Relaxed point defects in Ir13Al12Si16 (Pm-3m)

Each is one defect in a periodic cell, named by the atoms that it adds and removes. Nearby atoms may have rearranged, and its site needn't be the most stable one. Unless it was free, the lattice is the bulk crystal's, which may come from another functional.

One Ir vacancy (Al24Ir25Si32), relaxed in PBEsol:
81
Lattice="8.4914 8.4914 0 8.4914 0 8.4914 -16.9828 -16.9828 -16.9828" pbc="T T T"
Si -15.585 -15.585 -15.585
Ir -12.737 -12.737 -15.57
Si -9.889 -9.889 -15.585
Si -14.151 -14.151 -14.151
Si -11.323 -11.323 -14.151
Si -11.397 -14.077 -14.077
Ir -8.491 -8.491 -14.146
Ir -12.737 -15.57 -12.737
Ir -9.904 -12.737 -12.737
Al -8.491 -10.604 -12.729
Al -6.379 -8.491 -12.729
Si -11.397 -11.397 -11.397
Si -5.586 -5.586 -11.397
Si -11.323 -14.151 -11.323
Ir -8.491 -8.491 -11.256
Al -8.491 -12.729 -10.604
Al -4.253 -8.491 -10.604
Si -9.997 -9.997 -9.997
Si -6.986 -9.997 -9.997
Si -6.986 -6.986 -9.997
Si -9.889 -15.585 -9.889
Ir -4.246 -4.246 -9.904
Ir -8.491 -14.146 -8.491
Al -6.379 -12.729 -8.491
Ir -8.491 -11.256 -8.491
Al -4.253 -10.604 -8.491
Ir -8.491 -8.491 -8.491
Ir -5.726 -8.491 -8.491
Ir -2.836 -8.491 -8.491
Al -4.253 -6.379 -8.491
Al -2.112 -4.238 -8.491
Si -1.398 -7.093 -7.093
Ir -4.246 -4.246 -7.078
Si -6.986 -9.997 -6.986
Si -6.986 -6.986 -6.986
Si -1.506 -1.506 -6.986
Al -4.253 -8.491 -6.379
Al 0 -4.238 -6.379
Si -2.832 -5.659 -5.659
Ir 0 0 -5.726
Si -5.586 -11.397 -5.586
Si -5.586 -5.586 -5.586
Si -2.905 -2.905 -5.586
Al 0 -2.112 -4.253
Al 2.112 0 -4.253
Ir -4.246 -9.904 -4.246
Al -2.112 -8.491 -4.238
Ir -4.246 -7.078 -4.246
Al 0 -6.379 -4.238
Ir -1.413 -4.246 -4.246
Ir 1.413 -4.246 -4.246
Si -2.905 -5.586 -2.905
Si -2.832 -2.832 -2.832
Si 2.832 -2.832 -2.832
Ir 0 0 -2.836
Si 2.832 2.832 -2.832
Al 0 -4.253 -2.112
Al 4.253 0 -2.112
Si -1.506 -6.986 -1.506
Si -1.398 -1.398 -1.398
Si 1.398 -1.398 -1.398
Si 1.398 1.398 -1.398
Ir 4.246 4.246 -1.413
Ir 0 -5.726 0
Al 2.112 -4.253 0
Ir 0 -2.836 0
Al 4.253 -2.112 0
Ir 2.836 0 0
Ir 5.726 0 0
Al 4.253 2.112 0
Al 6.379 4.238 0
Si 1.398 -1.398 1.398
Si 6.986 1.506 1.506
Al 4.253 0 2.112
Al 8.491 4.238 2.112
Si 2.832 -2.832 2.832
Ir 4.246 -1.413 4.246
Al 6.379 0 4.238
Al 8.491 2.112 4.238
Ir 9.904 4.246 4.246
Si 11.397 5.586 5.586
